Relaxed structures: Fm-3m NaBr(110) on Fm-3m K2Te(110)

2 cells of NaBr(110) on 1 of K2Te(110), with [001] along [1-10]; the film is strained by −2.4% and −2.4% in the plane and +1.9% along its normal. The learned potential PET-MAD placed the film on the substrate, for up to three pairs of terminations. DFT then relaxed up to 6 Å on each side of the interface, with the rest of the substrate held and the rest of the film rigid, and the same atoms of each slab alone.

The interface (18 Br, 14 K, 18 Na and 7 Te atoms), relaxed in r2SCAN+rVV10:
57
Lattice="5.7496 0 0 0 8.1311 0 0 0 50.4" pbc="T T F"
K 2.869 1.867 6.746
K 2.871 6.262 6.742
Te 5.744 8.13 6.812
Te 2.869 4.066 9.483
K 5.747 2.044 9.578
K 5.747 6.087 9.58
Te 0 0 12.406
K 2.875 2.033 12.406
K 2.875 6.098 12.406
K 0 2.033 15.28
Te 2.875 4.066 15.28
K 0 6.098 15.28
Te 0 0 18.155
K 2.875 2.033 18.155
K 2.875 6.098 18.155
K 0.002 2.054 20.967
K 0.002 6.038 20.952
Te 2.877 4.043 21.078
Te 0.005 8.095 23.654
K 2.88 1.841 23.911
K 2.88 6.168 23.937
Br 2.882 3.952 26.455
Na 0.008 8.004 26.641
Na 0.006 3.906 26.738
Br 2.882 8.011 26.771
Na 2.883 1.907 28.736
Br 0.008 5.934 28.744
Na 2.883 5.965 28.73
Br 0.008 1.917 28.761
Na 0.009 3.93 30.9
Br 2.884 3.931 30.86
Na 0.009 7.989 30.877
Br 2.884 7.994 30.894
Br 0.009 1.895 33.005
Na 2.884 1.895 33.005
Br 0.009 5.961 33.005
Na 2.884 5.961 33.005
Na 0.009 3.928 35.128
Br 2.884 3.928 35.128
Na 0.009 7.994 35.128
Br 2.884 7.994 35.128
Br 0.009 1.895 37.25
Na 2.884 1.895 37.25
Br 0.009 5.961 37.25
Na 2.884 5.961 37.25
Na 0.006 3.929 39.336
Na 0.006 7.995 39.336
Br 2.883 3.928 39.391
Br 2.883 7.993 39.391
Br 0.01 1.896 41.447
Br 0.01 5.961 41.447
Na 2.886 1.9 41.582
Na 2.886 5.965 41.582
Na 0.008 3.929 43.432
Na 0.008 7.994 43.432
Br 2.885 3.927 43.679
Br 2.885 7.993 43.679

The strained slab of Fm-3m NaBr(110) alone (18 Br and 18 Na atoms), relaxed in r2SCAN+rVV10:
36
Lattice="5.7496 0 0 0 8.1311 0 0 0 30.24" pbc="T T F"
Br 2.885 3.914 6.573
Br 2.896 7.978 6.57
Na 0.006 3.922 6.811
Na 0.021 7.988 6.81
Na 2.889 1.883 8.653
Na 2.89 5.951 8.655
Br 0.015 1.887 8.799
Br 0.015 5.954 8.799
Na 0.018 3.92 10.911
Br 2.892 3.917 10.859
Na 0.01 7.986 10.91
Br 2.887 7.983 10.857
Br 0.014 1.885 12.996
Na 2.889 1.885 12.996
Br 0.014 5.951 12.996
Na 2.889 5.951 12.996
Na 0.014 3.918 15.118
Br 2.889 3.918 15.118
Na 0.014 7.984 15.118
Br 2.889 7.984 15.118
Br 0.014 1.885 17.241
Na 2.889 1.885 17.241
Br 0.014 5.951 17.241
Na 2.889 5.951 17.241
Na 0.011 3.919 19.326
Na 0.011 7.984 19.326
Br 2.888 3.917 19.381
Br 2.888 7.983 19.381
Br 0.015 1.885 21.437
Br 0.015 5.951 21.437
Na 2.892 1.89 21.572
Na 2.892 5.955 21.572
Na 0.013 3.918 23.422
Na 0.013 7.984 23.422
Br 2.89 3.917 23.67
Br 2.89 7.983 23.67
